Relaxed structures: Pm-3m Mg3NF3(100) on P4/nmm LaOF(001)

1 cell of Mg3NF3(100) on 1 of LaOF(001), with [001] along [100]; the film is strained by −2.9% and −2.9% in the plane and +1.8% along its normal. The learned potential PET-MAD placed the film on the substrate, for up to three pairs of terminations. DFT then relaxed up to 6 Å on each side of the interface, with the rest of the substrate held and the rest of the film rigid, and the same atoms of each slab alone.

The interface (23 F, 8 La, 15 Mg, 5 N and 8 O atoms), relaxed in r2SCAN+rVV10:
59
Lattice="4.0587 0 0 0 4.0587 0 0 0 57.6" pbc="T T F"
F 0.025 4.056 7.089
La 4.057 2.022 8.445
O 2.029 2.029 9.6
O 4.058 0.001 9.84
La 2.024 4.058 10.979
F 0 0 12.64
F 2.029 2.029 12.64
La 0 2.029 14.284
O 0 0 15.539
O 2.029 2.029 15.539
La 2.029 0 16.793
F 0 0 18.437
F 2.029 2.029 18.437
La 0 2.029 20.081
O 0 0 21.336
O 2.029 2.029 21.336
La 2.029 0 22.59
F 0 0 24.234
F 2.029 2.029 24.234
La 0.003 2.028 25.885
O 2.034 2.028 27.123
O 0.003 4.056 27.123
La 2.03 0.003 28.357
F 0.016 2.016 29.064
F 2.046 2.015 30.892
F 0.02 4.046 30.893
Mg 0.016 2.018 30.954
Mg 2.047 2.017 33.045
Mg 0.018 4.046 33.044
F 2.047 4.046 33.042
N 0.017 2.017 33.059
Mg 0.018 2.017 35.188
F 2.047 2.017 35.185
F 0.018 4.046 35.185
N 0.018 2.017 37.321
Mg 2.048 2.017 37.321
Mg 0.018 4.046 37.321
F 2.048 4.046 37.321
Mg 0.018 2.017 39.449
F 2.048 2.017 39.449
F 0.018 4.046 39.449
N 0.018 2.017 41.576
Mg 2.048 2.017 41.576
Mg 0.018 4.046 41.576
F 2.048 4.046 41.576
Mg 0.018 2.017 43.704
F 2.048 2.017 43.704
F 0.018 4.046 43.704
N 0.016 2.016 45.831
Mg 2.045 2.014 45.839
Mg 0.012 4.045 45.84
F 2.042 4.044 45.824
Mg 0.016 2.015 47.973
F 2.043 2.014 47.967
F 0.012 4.045 47.966
N 0.012 2.014 50.077
Mg 2.042 2.014 50.164
Mg 0.011 4.044 50.16
F 2.043 4.043 50.499

The strained slab of Pm-3m Mg3NF3(100) alone (15 F, 15 Mg and 5 N atoms), relaxed in r2SCAN+rVV10:
35
Lattice="4.0587 0 0 0 4.0587 0 0 0 33.6" pbc="T T F"
F 2.055 2.015 6.982
F 0.024 4.046 6.982
Mg 0.026 2.017 7.086
Mg 2.055 2.017 9.139
Mg 0.026 4.046 9.139
N 0.026 2.017 9.155
F 2.055 4.046 9.164
Mg 0.027 2.017 11.284
F 2.056 2.017 11.278
F 0.026 4.047 11.278
N 0.028 2.018 13.413
Mg 2.057 2.018 13.413
Mg 0.028 4.048 13.413
F 2.057 4.048 13.413
Mg 0.028 2.018 15.54
F 2.057 2.018 15.54
F 0.028 4.048 15.54
N 0.028 2.018 17.668
Mg 2.057 2.018 17.668
Mg 0.028 4.048 17.668
F 2.057 4.048 17.668
Mg 0.028 2.018 19.796
F 2.057 2.018 19.796
F 0.028 4.048 19.796
N 0.025 2.017 21.923
Mg 2.054 2.016 21.931
Mg 0.022 4.046 21.932
F 2.052 4.045 21.916
Mg 0.025 2.017 24.065
F 2.052 2.016 24.058
F 0.022 4.046 24.058
N 0.022 2.016 26.169
Mg 2.051 2.016 26.256
Mg 0.021 4.045 26.252
F 2.052 4.045 26.591

The interface (23 F, 8 La, 15 Mg, 5 N and 8 O atoms), relaxed in r2SCAN+rVV10:
59
Lattice="4.0587 0 0 0 4.0587 0 0 0 57.6" pbc="T T F"
F 0.025 4.056 6.794
La 4.057 2.022 8.15
O 2.029 2.029 9.304
O 4.058 0.001 9.545
La 2.024 4.058 10.684
F 0 0 12.345
F 2.029 2.029 12.345
La 0 2.029 13.989
O 0 0 15.243
O 2.029 2.029 15.243
La 2.029 0 16.498
F 0 0 18.142
F 2.029 2.029 18.142
La 0 2.029 19.786
O 0 0 21.04
O 2.029 2.029 21.04
La 2.029 0 22.295
F 0 0 23.939
F 2.029 2.029 23.939
La 0.001 2.028 25.587
O 2.045 2.028 26.76
O 4.038 4.058 26.924
La 1.948 0.001 28.095
F 0.934 2.029 29.17
Mg 1.464 2.029 31.107
N 1.535 0 31.249
F 3.505 2.029 31.336
Mg 3.555 4.058 31.446
Mg 1.536 0 33.443
F 1.51 2.029 33.451
F 3.565 4.058 33.455
Mg 1.53 2.029 35.562
F 3.56 2.029 35.585
N 1.532 4.058 35.581
Mg 3.561 4.058 35.605
F 1.531 2.029 37.718
Mg 1.531 4.058 37.718
F 3.56 4.058 37.718
Mg 1.531 2.029 39.846
F 3.56 2.029 39.846
N 1.531 4.058 39.846
Mg 3.56 4.058 39.846
F 1.531 2.029 41.973
Mg 1.531 4.058 41.973
F 3.56 4.058 41.973
Mg 1.531 2.029 44.101
F 3.56 2.029 44.101
N 1.531 4.058 44.101
Mg 3.56 4.058 44.101
F 1.527 2.027 46.227
Mg 1.529 4.057 46.229
F 3.558 4.057 46.228
F 3.557 2.026 48.338
Mg 1.527 2.026 48.376
N 1.527 4.055 48.35
Mg 3.557 4.055 48.377
Mg 1.527 4.054 50.433
F 1.526 2.026 50.505
F 3.556 4.055 50.504

The strained slab of Pm-3m Mg3NF3(100) alone (15 F, 15 Mg and 5 N atoms), relaxed in r2SCAN+rVV10:
35
Lattice="4.0587 0 0 0 4.0587 0 0 0 33.6" pbc="T T F"
F 3.639 2.036 7.071
N 1.61 0.007 7.423
Mg 3.639 0.006 7.361
Mg 1.61 2.036 7.361
Mg 1.61 0.007 9.532
F 3.639 0.007 9.528
F 1.611 2.036 9.528
N 1.611 0.007 11.669
Mg 3.64 0.007 11.666
Mg 1.61 2.036 11.666
F 3.64 2.036 11.665
Mg 1.611 0.007 13.803
F 3.64 0.007 13.803
F 1.611 2.037 13.803
N 1.611 0.007 15.931
Mg 3.64 0.007 15.931
Mg 1.611 2.037 15.931
F 3.64 2.037 15.931
Mg 1.611 0.007 18.058
F 3.64 0.007 18.058
F 1.611 2.037 18.058
N 1.611 0.007 20.186
Mg 3.64 0.007 20.186
Mg 1.611 2.037 20.186
F 3.64 2.037 20.186
Mg 1.609 0.006 22.314
F 3.639 0.006 22.313
F 1.607 2.035 22.313
N 1.608 0.005 24.436
F 3.637 2.034 24.424
Mg 3.637 0.004 24.462
Mg 1.607 2.034 24.461
Mg 1.608 0.003 26.519
F 3.636 0.004 26.589
F 1.606 2.034 26.59
